Relaxed point defects in GaInSeTe (Pnma)

Each is one defect in a periodic cell, named by the atoms that it adds and removes. Nearby atoms may have rearranged, and its site needn't be the most stable one. Unless it was free, the lattice is the bulk crystal's, which may come from another functional.

Ga in place of one In atom (Ga17In15Se16Te16, charge +2), relaxed in r2SCAN+rVV10:
64
Lattice="0 8.0945 -6.995 0 -8.0945 -6.995 -16.9808 0 0" pbc="T T T"
Ga -5.605 1.015 -12.371
In -3 1.014 -12.265
Ga -10.566 1.012 -12.241
Ga -14.825 1.017 -12.081
Te -6.885 -1.005 -11.216
Te -6.881 3.036 -11.219
Se -1.739 -1.011 -11.079
Se -1.738 3.036 -11.077
Se -15.232 -3.062 -9.901
Se -15.21 1.013 -9.775
Te -9.981 -3.075 -9.743
Te -10.057 1.008 -9.732
Ga -2.823 -5.062 -8.874
Ga -2.823 -1.006 -8.881
Ga -2.821 3.025 -8.874
In -13.926 -5.099 -8.788
In -5.432 -5.058 -8.765
In -5.431 -1.008 -8.76
In -5.429 3.033 -8.761
Ga -11.318 -5.12 -8.685
In -13.934 -1.099 -8.694
In -13.933 3.125 -8.693
Ga -11.332 -1.106 -8.622
Ga -11.331 3.12 -8.617
Te -1.546 -7.086 -7.725
Te -1.56 -3.034 -7.721
Te -1.559 1.008 -7.709
Te -1.562 5.056 -7.718
Se -6.693 -7.082 -7.576
Se -6.698 -3.034 -7.585
Se -6.699 1.013 -7.581
Se -6.698 5.058 -7.585
Se -10.273 -5.053 -6.416
Se -10.221 -1.02 -6.437
Se -10.219 3.043 -6.434
Se -10.266 7.076 -6.411
Te -15.408 -4.941 -6.33
Te -15.404 -0.999 -6.265
Te -15.403 3.026 -6.264
Te -15.405 6.969 -6.322
Ga -5.62 -3.028 -5.386
Ga -5.63 1.018 -5.37
Ga -5.62 5.067 -5.386
In -3.011 -3.035 -5.264
In -3.022 1.011 -5.256
In -3.012 5.056 -5.261
In -11.494 -2.977 -5.151
In -11.485 1.011 -5.244
In -11.492 5.002 -5.15
Ga -14.105 -2.972 -5.074
Ga -14.099 1.013 -5.123
Ga -14.103 4.999 -5.069
Te -6.894 -1.012 -4.224
Te -6.891 3.048 -4.225
Se -1.745 -1.012 -4.086
Se -1.747 3.033 -4.083
Se -15.229 -3.006 -2.907
Se -15.24 1.013 -2.94
Te -9.975 1.007 -2.805
Te -9.985 -3.001 -2.745
Ga -2.824 -1.015 -1.886
In -13.927 -0.969 -1.79
In -5.433 -1.013 -1.772
Ga -11.319 -0.957 -1.684

In in place of one Se atom (Ga16In17Se15Te16, charge +1), relaxed in r2SCAN+rVV10:
64
Lattice="0 8.0945 -6.995 0 -8.0945 -6.995 -16.9808 0 0" pbc="T T T"
Te -15.273 -0.831 -12.989
Ga -5.693 1.077 -12.424
In -3.094 1.159 -12.374
In -11.483 1.042 -12.172
Ga -14.05 1.295 -11.601
Te -6.918 -0.979 -11.276
Te -6.918 3.105 -11.247
Se -2 -0.96 -11.124
Se -1.745 3.08 -11.128
Se -15.074 -3.21 -9.872
In -16.425 -0.264 -9.942
Te -10.077 -3.093 -9.765
Te -9.916 1.045 -9.759
In -13.988 2.726 -9.086
Ga -2.842 -5.016 -8.922
Ga -2.844 3.133 -8.936
In -5.461 -5.008 -8.813
In -5.569 -0.976 -8.783
Ga -2.981 -0.979 -8.847
In -5.458 3.096 -8.805
In -13.902 -5.258 -8.577
In -13.765 -1.22 -8.615
Ga -11.132 -0.957 -8.642
Ga -11.388 2.983 -8.617
Ga -11.294 -5.117 -8.54
Te -1.545 -7.027 -7.759
Te -1.571 -2.968 -7.786
Te -1.63 1.059 -7.776
Te -1.513 5.12 -7.761
Se -6.735 -7.034 -7.641
Se -6.76 -3.02 -7.601
Se -6.729 1.089 -7.6
Se -6.739 5.113 -7.636
Se -10.186 -5.036 -6.369
Se -10.25 -1.003 -6.374
Te -15.35 2.981 -6.428
Se -10.26 3.01 -6.421
Se -10.237 7.086 -6.36
Te -15.397 -0.994 -6.281
Te -15.416 -5.069 -6.16
Ga -5.626 -2.989 -5.425
Ga -5.645 1.066 -5.405
In -3.065 4.981 -5.387
Ga -5.673 5.081 -5.435
In -3.009 -2.97 -5.314
In -11.52 -3.043 -5.213
In -11.519 1.025 -5.191
In -3.032 1.053 -5.242
Ga -14.106 5.006 -5.176
In -11.506 5.032 -5.246
Ga -14.135 -3.014 -5.088
Ga -14.126 1.032 -5.101
Te -6.895 -0.973 -4.26
Te -6.937 3.072 -4.256
Se -1.737 -0.968 -4.112
Se -1.724 3.077 -4.121
Se -15.18 -3.049 -2.858
Se -15.238 0.952 -2.888
Te -10.101 -3.046 -2.742
Te -10.051 0.971 -2.748
Ga -2.833 -0.961 -1.908
In -5.447 -0.964 -1.804
In -13.944 -1.022 -1.644
Ga -11.329 -1.023 -1.55

In in place of one Se atom (Ga16In17Se15Te16, charge +3), relaxed in r2SCAN+rVV10:
64
Lattice="0 8.0945 -6.995 0 -8.0945 -6.995 -16.9808 0 0" pbc="T T T"
Ga -5.654 1.008 -12.379
In -3.044 1.01 -12.325
Ga -14.136 0.994 -12.231
In -11.492 1.01 -12.138
Te -6.884 -1.035 -11.227
Te -6.892 3.04 -11.22
Se -1.708 -0.961 -11.053
Se -1.671 2.944 -11.054
In -16.563 0.892 -10.14
Se -15.286 -3.03 -9.923
Te -10.121 -3.07 -9.758
Te -9.981 1.013 -9.769
Ga -2.783 -5.073 -8.866
Ga -2.841 -1.072 -8.854
Ga -2.821 3.049 -8.87
In -14.034 -5.117 -8.752
In -5.397 -5.078 -8.772
In -5.444 -1.041 -8.782
In -5.427 3.044 -8.79
In -13.911 -1.124 -8.7
Ga -11.414 -5.084 -8.604
Ga -11.26 -0.978 -8.633
Ga -11.228 3.017 -8.625
In -13.863 3.233 -8.646
Te -1.508 -7.099 -7.719
Te -1.482 -3.052 -7.73
Te -1.59 0.987 -7.721
Te -1.494 5.048 -7.734
Se -6.683 -7.091 -7.601
Se -6.642 -3.063 -7.563
Se -6.631 1.008 -7.584
Se -6.645 5.063 -7.584
Se -10.352 -5.06 -6.397
Se -10.314 -1 -6.396
Se -10.293 3.029 -6.387
Se -10.342 7.081 -6.388
Te -15.467 -0.985 -6.322
Te -15.474 3.012 -6.326
Te -15.486 7.079 -6.257
Te -15.482 -5.07 -6.228
Ga -5.57 -3.068 -5.36
Ga -5.596 1.007 -5.377
Ga -5.58 5.068 -5.383
In -2.929 -3.01 -5.287
In -2.944 4.979 -5.298
In -11.571 -3.021 -5.215
In -11.569 1.016 -5.188
In -11.572 5.043 -5.216
Ga -14.177 -3.024 -5.134
Ga -14.18 1.018 -5.12
In -2.974 0.994 -5.123
Ga -14.18 5.05 -5.135
Te -6.842 -1.03 -4.233
Te -6.846 3.039 -4.232
Se -1.638 -1.037 -4.069
Se -1.643 3.028 -4.063
Se -15.363 1.015 -2.955
Se -15.281 -3.032 -2.922
Te -10.104 -2.983 -2.768
Te -10.089 1.019 -2.756
Ga -2.783 -1.024 -1.886
In -5.395 -1.007 -1.777
In -14.02 -0.942 -1.774
Ga -11.401 -0.976 -1.603

In in place of one Se atom (Ga16In17Se15Te16, charge -1), relaxed in r2SCAN+rVV10:
64
Lattice="0 8.0945 -6.995 0 -8.0945 -6.995 -16.9808 0 0" pbc="T T T"
Te -15.22 -0.766 -12.983
Ga -5.651 0.998 -12.396
In -3.043 1.009 -12.295
In -11.359 1.069 -12.151
Ga -13.919 1.393 -11.664
Te -6.91 -1.037 -11.25
Te -6.923 3.016 -11.238
Se -1.852 -1.067 -11.098
Se -1.787 3.04 -11.097
In -16.372 0.773 -10.104
Se -15.217 -3.243 -9.982
Te -10.031 -3.04 -9.762
Te -9.968 0.931 -9.676
In -13.935 2.829 -9.179
In -14.129 -0.867 -9.04
Ga -2.844 -5.075 -8.881
Ga -2.893 -1.055 -8.867
Ga -2.853 3.04 -8.877
In -5.464 -5.069 -8.792
In -5.499 -1.035 -8.777
In -5.469 3.023 -8.787
In -13.871 -5.061 -8.693
Ga -11.268 -5.053 -8.573
Ga -11.476 -1.072 -8.588
Ga -11.344 2.966 -8.626
Te -1.562 -7.103 -7.732
Te -1.567 -3.049 -7.729
Te -1.634 0.988 -7.688
Te -1.556 5.053 -7.723
Se -6.724 -7.099 -7.607
Se -6.753 -3.061 -7.603
Se -6.723 1.004 -7.585
Se -6.746 5.042 -7.61
Te -15.301 2.992 -6.514
Se -10.146 -4.988 -6.392
Se -10.26 -1.009 -6.39
Se -10.269 3.021 -6.399
Se -10.209 7.072 -6.355
Te -15.361 -0.988 -6.323
Te -15.322 -4.994 -6.237
Ga -5.676 -3.029 -5.399
Ga -5.678 0.993 -5.364
Ga -5.669 5.013 -5.41
In -3.061 -3.024 -5.286
In -3.064 4.967 -5.304
In -11.508 -3.018 -5.194
In -11.521 0.998 -5.203
In -3.07 0.975 -5.215
Ga -14.13 5.022 -5.173
In -11.513 5.039 -5.194
Ga -14.127 -2.924 -5.078
Ga -14.132 1.026 -5.148
Te -6.973 -1.029 -4.226
Te -6.962 3.021 -4.226
Se -1.756 -1.036 -4.083
Se -1.757 2.997 -4.089
Se -15.163 1.017 -2.894
Se -15.163 -2.938 -2.83
Te -10.058 -3.053 -2.734
Te -10.05 0.99 -2.744
Ga -2.853 -1.031 -1.892
In -5.472 -1.034 -1.801
In -13.909 -0.938 -1.621
Ga -11.296 -1.025 -1.548

In in place of one Se atom (Ga16In17Se15Te16, charge -3), loosely relaxed in r2SCAN+rVV10:
64
Lattice="0 8.0945 -6.995 0 -8.0945 -6.995 -16.9808 0 0" pbc="T T T"
Ga -5.574 1.018 -12.355
In -11.632 1.004 -12.258
In -2.957 1.01 -12.251
Ga -14.278 1.011 -11.824
Te -6.88 -1 -11.221
Te -6.879 3.033 -11.221
Se -1.706 -1.026 -11.066
Se -1.702 3.045 -11.069
In -16.205 1 -9.994
Se -15.177 -3.036 -9.918
Te -10.041 -2.99 -9.79
Te -10.109 1.005 -9.778
Ga -2.83 -5.057 -8.86
Ga -2.803 -1.002 -8.856
In -14.145 -0.681 -8.924
In -14.148 2.682 -8.918
Ga -2.798 3.022 -8.857
In -13.874 -4.993 -8.78
In -5.446 -5.046 -8.773
In -5.426 -0.989 -8.761
In -5.422 3.013 -8.76
Ga -11.277 -5.029 -8.632
Ga -11.496 -1.018 -8.621
Ga -11.5 3.018 -8.607
Te -1.539 -7.087 -7.722
Te -1.551 -3.035 -7.699
Te -1.508 1.009 -7.67
Te -1.549 5.051 -7.695
Se -6.671 -7.084 -7.562
Se -6.703 -3.016 -7.585
Se -6.715 1.013 -7.561
Se -6.701 5.038 -7.58
Te -15.336 -5.055 -6.392
Se -10.215 -5.06 -6.427
Se -10.266 -1.022 -6.424
Se -10.265 3.023 -6.415
Te -15.331 7.063 -6.385
Se -10.214 7.063 -6.415
Te -15.362 -1.05 -6.241
Te -15.373 3.053 -6.243
Ga -5.634 -2.992 -5.369
Ga -5.639 5.019 -5.36
In -11.539 0.999 -5.251
Ga -5.674 1.008 -5.315
In -3.06 1.01 -5.268
In -11.526 -3.054 -5.244
In -3.018 -3.023 -5.238
In -3.023 5.044 -5.238
In -11.529 5.056 -5.241
Ga -14.144 -3.077 -5.118
Ga -14.155 1.003 -5.133
Ga -14.146 5.076 -5.122
Te -6.983 -1.028 -4.185
Te -6.981 3.044 -4.185
Se -1.756 -0.994 -4.058
Se -1.759 3.015 -4.059
Se -15.18 -3.058 -2.919
Se -15.094 1 -2.884
Te -10.047 -3.105 -2.791
Te -10.062 0.991 -2.788
Ga -2.829 -1.026 -1.867
In -13.878 -1.103 -1.782
In -5.446 -1.028 -1.778
Ga -11.282 -1.073 -1.622

In in place of one Se atom (Ga16In17Se15Te16, charge +2, atomic moments summing to 0.6 μB), relaxed in r2SCAN+rVV10:
64
Lattice="0 8.0945 -6.995 0 -8.0945 -6.995 -16.9808 0 0" pbc="T T T"
Te -15.362 -0.931 -13.131
Ga -5.691 0.998 -12.393
In -3.093 1.002 -12.334
In -11.315 1.011 -12.166
Ga -13.947 1.006 -11.902
Te -6.905 -1.041 -11.221
Te -6.897 3.046 -11.227
Se -1.816 -1.009 -11.078
Se -1.81 3.004 -11.075
In -16.683 0.983 -10.282
Se -15.184 -2.986 -9.888
Te -10.105 -3.064 -9.774
Te -9.86 1 -9.751
Ga -2.82 -5.069 -8.867
In -13.891 -0.832 -8.875
In -5.439 -5.073 -8.77
Ga -2.862 -1.079 -8.843
In -5.467 -1.045 -8.767
In -13.87 2.91 -8.833
In -5.464 3.041 -8.768
Ga -2.858 3.054 -8.839
In -13.997 -5.1 -8.703
Ga -11.375 -5.08 -8.597
Ga -11.235 -0.961 -8.647
Ga -11.21 2.973 -8.645
Te -1.54 -7.095 -7.719
Te -1.5 -3.065 -7.723
Te -1.628 0.987 -7.691
Te -1.512 5.056 -7.725
Se -6.727 -7.096 -7.61
Se -6.714 -3.061 -7.581
Se -6.675 1 -7.573
Se -6.711 5.057 -7.58
Se -10.246 -5.021 -6.421
Te -15.394 -0.974 -6.381
Se -10.291 -0.989 -6.399
Te -15.407 3.004 -6.373
Se -10.286 3.011 -6.394
Se -10.243 7.041 -6.418
Te -15.363 -5.144 -6.13
Ga -5.629 -3.032 -5.388
Ga -5.645 1.009 -5.358
Ga -5.629 5.046 -5.385
In -3.004 -2.97 -5.312
In -3.007 4.963 -5.311
In -11.547 -3.022 -5.241
In -11.57 1.011 -5.189
In -11.548 5.045 -5.239
Ga -14.15 -3.001 -5.135
Ga -14.179 1.017 -5.105
In -3.028 0.998 -5.142
Ga -14.151 5.027 -5.129
Te -6.906 -1.025 -4.218
Te -6.91 3.038 -4.221
Se -1.692 -1.028 -4.069
Se -1.695 3.024 -4.065
Se -15.184 -3.076 -2.894
Se -15.315 1.013 -2.917
Te -10.107 -3.006 -2.779
Te -10.078 1.013 -2.763
Ga -2.82 -1.028 -1.879
In -5.438 -1.024 -1.773
In -13.992 -0.964 -1.711
Ga -11.37 -0.988 -1.6

In in place of one Se atom (Ga16In17Se15Te16, charge -2, atomic moments summing to 0.6 μB), loosely relaxed in r2SCAN+rVV10:
64
Lattice="0 8.0945 -6.995 0 -8.0945 -6.995 -16.9808 0 0" pbc="T T T"
Ga -5.601 1.012 -12.36
In -2.987 1.009 -12.251
In -11.453 1.003 -12.23
Ga -14.041 1.007 -11.697
Te -6.897 -1.005 -11.218
Te -6.897 3.028 -11.219
Se -1.755 -1.038 -11.059
Se -1.753 3.054 -11.061
In -16.26 1.003 -9.97
Se -15.205 -3.159 -9.933
Te -10.061 -3.008 -9.786
Te -10.031 0.999 -9.734
In -14.11 -0.798 -9.097
In -14.109 2.804 -9.098
Ga -2.834 -5.058 -8.854
In -5.452 -5.053 -8.764
In -5.451 -1.012 -8.756
Ga -2.834 -1.034 -8.844
In -5.452 3.032 -8.756
Ga -2.836 3.04 -8.847
In -13.895 -5.063 -8.709
Ga -11.469 3.018 -8.656
Ga -11.29 -5.046 -8.613
Ga -11.473 -1.011 -8.634
Te -1.544 -7.087 -7.711
Te -1.542 -3.046 -7.689
Te -1.544 5.052 -7.69
Se -6.693 -7.087 -7.567
Se -6.727 -3.033 -7.579
Se -6.711 1.009 -7.56
Te -1.595 1.005 -7.646
Se -6.723 5.051 -7.57
Se -10.189 -5.029 -6.425
Te -15.339 -1.021 -6.371
Se -10.283 -1.015 -6.43
Te -15.341 3.029 -6.374
Se -10.291 3.023 -6.443
Se -10.187 7.037 -6.421
Te -15.297 -5.121 -6.244
Te -15.297 7.133 -6.243
Ga -5.651 -3.011 -5.373
Ga -5.65 5.029 -5.36
Ga -5.675 1.008 -5.326
In -11.529 -3.038 -5.237
In -3.036 -3.01 -5.249
Ga -14.15 1.006 -5.168
In -11.541 1.006 -5.249
In -3.068 1.008 -5.204
In -11.53 5.047 -5.238
In -3.036 5.026 -5.249
Ga -14.145 -3.01 -5.141
Ga -14.147 5.019 -5.145
Te -6.964 -1.025 -4.19
Te -6.966 3.037 -4.19
Se -1.752 -1.005 -4.054
Se -1.751 3.02 -4.055
Se -15.208 -2.931 -2.936
Se -15.141 1.006 -2.914
Te -10.054 -3.072 -2.796
Te -10.066 0.997 -2.789
Ga -2.831 -1.027 -1.857
In -5.451 -1.026 -1.768
In -13.9 -1.024 -1.715
Ga -11.295 -1.05 -1.614

In in place of one Te atom (Ga16In17Se16Te15, charge +1), loosely relaxed in r2SCAN+rVV10:
64
Lattice="0 8.0945 -6.995 0 -8.0945 -6.995 -16.9808 0 0" pbc="T T T"
In -11.703 1.016 -12.453
Ga -5.725 1.017 -12.364
In -3.112 1.011 -12.273
Ga -14.291 1.014 -12.048
Te -7.035 -0.985 -11.189
Te -7.026 3.024 -11.185
Se -1.844 -1.007 -11.088
Se -1.847 3.03 -11.085
Se -15.103 -3.017 -9.877
Te -9.981 -3.228 -9.764
Se -15.116 1.009 -9.799
In -9.56 1.01 -9.397
Ga -2.925 -5.06 -8.88
Ga -2.897 -1.006 -8.875
Ga -2.894 3.023 -8.866
In -5.533 -5.072 -8.758
Ga -11.041 -1.088 -8.756
In -13.69 -1.023 -8.756
In -5.514 -1.04 -8.776
In -13.701 3.042 -8.754
Ga -11.056 3.111 -8.778
In -5.512 3.065 -8.769
In -13.942 -5.089 -8.694
Ga -11.341 -5.123 -8.58
Te -1.633 -7.082 -7.729
Te -1.632 -3.039 -7.729
Se -6.895 1.012 -7.695
Te -1.596 1.007 -7.737
Te -1.631 5.063 -7.728
Se -6.812 -7.082 -7.568
Se -6.813 -3.04 -7.586
Se -6.817 5.068 -7.589
Se -10.186 -1.025 -6.412
Se -10.192 3.046 -6.428
Se -10.219 -5.1 -6.341
Te -15.277 -1.008 -6.329
Te -15.281 3.039 -6.33
Se -10.217 7.128 -6.33
Te -15.428 -5.027 -6.241
Te -15.421 7.048 -6.238
Ga -5.733 -3.031 -5.391
Ga -5.762 1.008 -5.438
Ga -5.741 5.071 -5.392
In -3.117 -3.057 -5.279
In -3.139 1.009 -5.344
In -3.124 5.087 -5.284
In -11.468 -3.014 -5.21
In -11.453 1.013 -5.238
In -11.462 5.031 -5.216
Ga -14.07 -3.027 -5.106
Ga -14.051 1.018 -5.123
Ga -14.062 5.045 -5.101
Te -6.978 -1 -4.235
Te -6.973 3.028 -4.24
Se -1.894 -1 -4.113
Se -1.901 3.027 -4.121
Se -15.099 -3.05 -2.883
Se -15.196 1.015 -2.941
Te -9.989 -2.835 -2.763
Te -10.027 1.016 -2.746
Ga -2.927 -1.011 -1.885
In -5.532 -0.996 -1.762
In -13.943 -0.976 -1.699
Ga -11.339 -0.933 -1.573

In in place of one Te atom (Ga16In17Se16Te15, charge +3), relaxed in r2SCAN+rVV10:
64
Lattice="0 8.0945 -6.995 0 -8.0945 -6.995 -16.9808 0 0" pbc="T T T"
In -11.565 1.035 -12.393
Ga -5.664 0.975 -12.41
In -3.057 0.965 -12.29
Ga -14.19 1.044 -12.092
Te -6.946 -1.014 -11.183
Te -6.978 2.935 -11.167
Se -1.841 -1.065 -11.076
Se -1.84 2.995 -11.084
Se -15.091 -3.015 -9.91
Se -15.237 1.041 -9.908
Te -9.945 -3.014 -9.787
In -9.018 0.908 -9.758
Ga -2.935 -5.118 -8.888
Ga -2.86 -1.069 -8.855
Ga -2.863 2.998 -8.862
In -5.548 -5.127 -8.751
In -13.842 -5.039 -8.724
In -5.465 -1.107 -8.737
In -13.96 -0.939 -8.739
In -5.468 3.038 -8.743
In -14.047 3.063 -8.727
Ga -11.229 -5.078 -8.596
Ga -11.343 -1.159 -8.563
Ga -11.444 3.33 -8.491
Te -1.62 -7.124 -7.752
Te -1.647 -3.117 -7.705
Se -6.827 0.966 -7.687
Te -1.621 0.969 -7.707
Te -1.64 5.045 -7.714
Se -6.835 -7.131 -7.561
Se -6.834 -3.084 -7.586
Se -6.837 5.013 -7.594
Se -10.134 -0.952 -6.484
Se -10.142 3.023 -6.495
Se -10.129 -5.059 -6.367
Se -10.138 7.127 -6.366
Te -15.324 -5.001 -6.288
Te -15.346 -0.971 -6.275
Te -15.332 7.085 -6.281
Te -15.379 3.066 -6.242
Ga -5.764 -3.036 -5.399
Ga -5.804 0.968 -5.382
Ga -5.739 4.955 -5.422
In -3.134 -3.115 -5.269
In -3.168 0.967 -5.322
In -3.115 5.039 -5.273
In -11.422 -3.006 -5.245
In -11.446 1.037 -5.238
In -11.426 5.077 -5.239
Ga -14.04 -2.98 -5.142
Ga -14.058 1.047 -5.12
Ga -14.045 5.071 -5.132
Te -7.038 -1.057 -4.211
Te -7.033 3.001 -4.22
Se -1.928 -1.05 -4.116
Se -1.913 2.976 -4.118
Se -15.134 -2.961 -2.943
Se -15.114 1.049 -2.912
Te -9.956 -3.034 -2.78
Te -9.945 1.02 -2.796
Ga -2.934 -1.045 -1.884
In -5.545 -1.041 -1.754
In -13.86 -0.968 -1.73
Ga -11.244 -0.961 -1.604

In in place of one Te atom (Ga16In17Se16Te15, charge -1), relaxed in r2SCAN+rVV10:
64
Lattice="0 8.0945 -6.995 0 -8.0945 -6.995 -16.9808 0 0" pbc="T T T"
Ga -5.72 1.004 -12.356
In -11.315 1 -12.306
In -3.098 0.999 -12.262
Ga -13.96 1.015 -12.208
Te -7.026 -1.001 -11.194
Te -7.028 3 -11.187
Se -1.829 -1.022 -11.079
Se -1.832 3.017 -11.07
Se -15.143 -2.977 -9.909
Se -14.953 1.013 -9.933
Te -10.002 -3.107 -9.795
In -10.2 1.004 -9.815
Ga -2.913 -5.068 -8.863
Ga -2.917 -1.024 -8.878
Ga -2.913 3.02 -8.862
In -13.945 -5.046 -8.752
In -5.539 -1.024 -8.754
In -5.535 3.019 -8.751
Ga -11.334 -5.066 -8.679
In -5.528 -5.078 -8.746
In -13.662 -1.027 -8.742
In -13.694 3.071 -8.736
Ga -10.995 -1.038 -8.53
Ga -11.035 3.039 -8.529
Te -1.63 -7.095 -7.721
Te -1.63 -3.04 -7.717
Te -1.602 0.993 -7.743
Te -1.63 5.046 -7.716
Se -6.798 -7.098 -7.565
Se -6.796 -3.052 -7.565
Se -6.826 0.998 -7.585
Se -6.8 5.045 -7.568
Se -10.192 -5.015 -6.537
Se -10.192 7.019 -6.54
Te -15.395 -5.078 -6.293
Te -15.32 -1.014 -6.339
Te -15.329 3.044 -6.328
Te -15.385 7.096 -6.289
Se -10.176 -1.087 -6.239
Se -10.171 3.09 -6.25
Ga -5.726 -3.06 -5.358
Ga -5.692 0.994 -5.392
Ga -5.73 5.052 -5.362
In -3.103 -3.064 -5.266
In -3.076 0.998 -5.296
In -3.107 5.057 -5.266
In -11.504 -3.135 -5.208
Ga -14.089 1.015 -5.155
In -11.474 1.007 -5.243
In -11.494 5.134 -5.211
Ga -14.117 -3.055 -5.139
Ga -14.106 5.077 -5.131
Te -6.957 -1.015 -4.208
Te -6.958 3.005 -4.213
Se -1.839 -1.031 -4.089
Se -1.845 3.026 -4.082
Se -15.195 1.014 -2.96
Se -15.168 -3.082 -2.926
Te -10.005 -2.999 -2.799
Te -10.074 0.994 -2.774
Ga -2.911 -1.026 -1.88
In -13.949 -1.027 -1.762
Ga -11.337 -1.043 -1.688
In -5.525 -1.023 -1.749

In in place of one Te atom (Ga16In17Se16Te15, charge -3), relaxed in r2SCAN+rVV10:
64
Lattice="0 8.0945 -6.995 0 -8.0945 -6.995 -16.9808 0 0" pbc="T T T"
Ga -5.718 1.011 -12.365
In -3.101 1.002 -12.261
Ga -13.959 1.005 -12.087
In -11.276 0.999 -11.864
Te -7.014 -1.021 -11.24
Te -7.015 3.036 -11.238
Se -1.816 -1.017 -11.097
Se -1.82 3.022 -11.097
Se -15.233 -3.001 -9.904
Se -15.198 1.001 -9.921
Te -10.114 -3.032 -9.752
In -9.348 1 -9.771
Ga -2.852 -5.066 -8.883
Ga -2.906 -1.02 -8.894
Ga -2.899 3.011 -8.887
In -5.469 -5.064 -8.817
In -13.772 -0.982 -8.759
In -5.528 -1.008 -8.8
In -13.774 2.984 -8.761
In -5.523 3.01 -8.8
In -13.982 -5.038 -8.74
Ga -11.087 -0.706 -8.723
Ga -11.09 2.698 -8.721
Ga -11.375 -5.032 -8.637
Te -1.582 -3.028 -7.753
Te -1.586 5.03 -7.751
Te -1.61 -7.098 -7.7
Te -1.604 0.993 -7.742
Se -6.718 -7.092 -7.612
Se -6.724 -3.05 -7.601
Se -6.828 1.003 -7.626
Se -6.726 5.053 -7.609
Se -10.335 -5.045 -6.451
Se -10.336 7.047 -6.454
Te -15.397 -5.091 -6.265
Te -15.398 -1.02 -6.307
Se -10.311 -1.036 -6.323
Te -15.395 3.027 -6.306
Se -10.312 3.04 -6.326
Te -15.401 7.103 -6.266
Ga -5.649 -3.06 -5.381
Ga -5.648 1.002 -5.422
Ga -5.645 5.081 -5.392
In -3.028 -2.991 -5.284
In -3.025 4.997 -5.281
In -11.553 -3.063 -5.199
In -11.543 1.002 -5.2
In -3.018 1.003 -5.233
In -11.552 5.068 -5.199
Ga -14.162 -3.042 -5.113
Ga -14.159 1.002 -5.115
Ga -14.161 5.055 -5.117
Te -6.933 3.033 -4.252
Te -6.942 -1.019 -4.241
Se -1.698 -1.025 -4.065
Se -1.702 3.028 -4.057
Se -15.236 -3.091 -2.907
Se -15.248 1.002 -2.912
Te -10.123 -3.064 -2.754
Te -10.124 1.004 -2.74
Ga -2.852 -1.029 -1.901
In -5.468 -1.027 -1.821
In -13.986 -1.052 -1.746
Ga -11.379 -1.055 -1.646

In in place of one Te atom (Ga16In17Se16Te15, charge +2, atomic moments summing to 0.5 μB), relaxed in r2SCAN+rVV10:
64
Lattice="0 8.0945 -6.995 0 -8.0945 -6.995 -16.9808 0 0" pbc="T T T"
In -11.658 1.01 -12.45
Ga -5.743 1.014 -12.365
In -3.127 1.014 -12.277
Ga -14.269 1.023 -12.094
Te -7.058 -0.967 -11.158
Te -7.055 2.997 -11.163
Se -1.874 -1.01 -11.093
Se -1.877 3.035 -11.084
Se -15.049 -3.022 -9.905
Se -15.159 1.014 -9.857
Te -9.955 -3.129 -9.769
In -9.286 1.008 -9.433
Ga -2.959 -5.068 -8.87
Ga -2.913 -1.017 -8.879
Ga -2.914 3.031 -8.865
In -5.525 -1.064 -8.761
In -13.788 -0.979 -8.758
In -13.786 3.007 -8.76
In -5.526 3.092 -8.76
In -13.877 -5.084 -8.707
In -5.57 -5.075 -8.743
Ga -11.14 -1.05 -8.693
Ga -11.138 3.067 -8.693
Ga -11.265 -5.109 -8.575
Te -1.659 -7.084 -7.73
Te -1.673 -3.048 -7.713
Se -6.868 1.014 -7.681
Te -1.648 1.006 -7.725
Te -1.676 5.071 -7.714
Se -6.852 -7.081 -7.553
Se -6.864 -3.041 -7.582
Se -6.865 5.069 -7.58
Se -10.127 -0.995 -6.452
Se -10.128 3.023 -6.452
Se -10.158 -5.106 -6.339
Te -15.385 -5.006 -6.28
Te -15.266 -0.999 -6.311
Te -15.266 3.03 -6.315
Te -15.382 7.045 -6.277
Se -10.159 7.128 -6.345
Ga -5.787 -3.018 -5.392
Ga -5.81 1.017 -5.384
Ga -5.79 5.051 -5.389
In -3.161 -3.066 -5.274
In -3.18 1.012 -5.333
In -3.164 5.091 -5.275
In -11.412 -3.018 -5.237
In -11.404 1.013 -5.228
In -11.413 5.044 -5.237
Ga -14.023 -3.023 -5.136
Ga -14.013 1.018 -5.112
Ga -14.026 5.056 -5.137
Te -7.034 -1.008 -4.217
Te -7.035 3.039 -4.215
Se -1.947 -1.005 -4.111
Se -1.951 3.031 -4.111
Se -15.051 -3.047 -2.912
Se -15.138 1.014 -2.931
Te -9.954 -2.947 -2.775
Te -9.964 1.01 -2.757
Ga -2.96 -1.005 -1.881
In -13.879 -0.985 -1.713
In -5.571 -0.992 -1.749
Ga -11.266 -0.969 -1.588
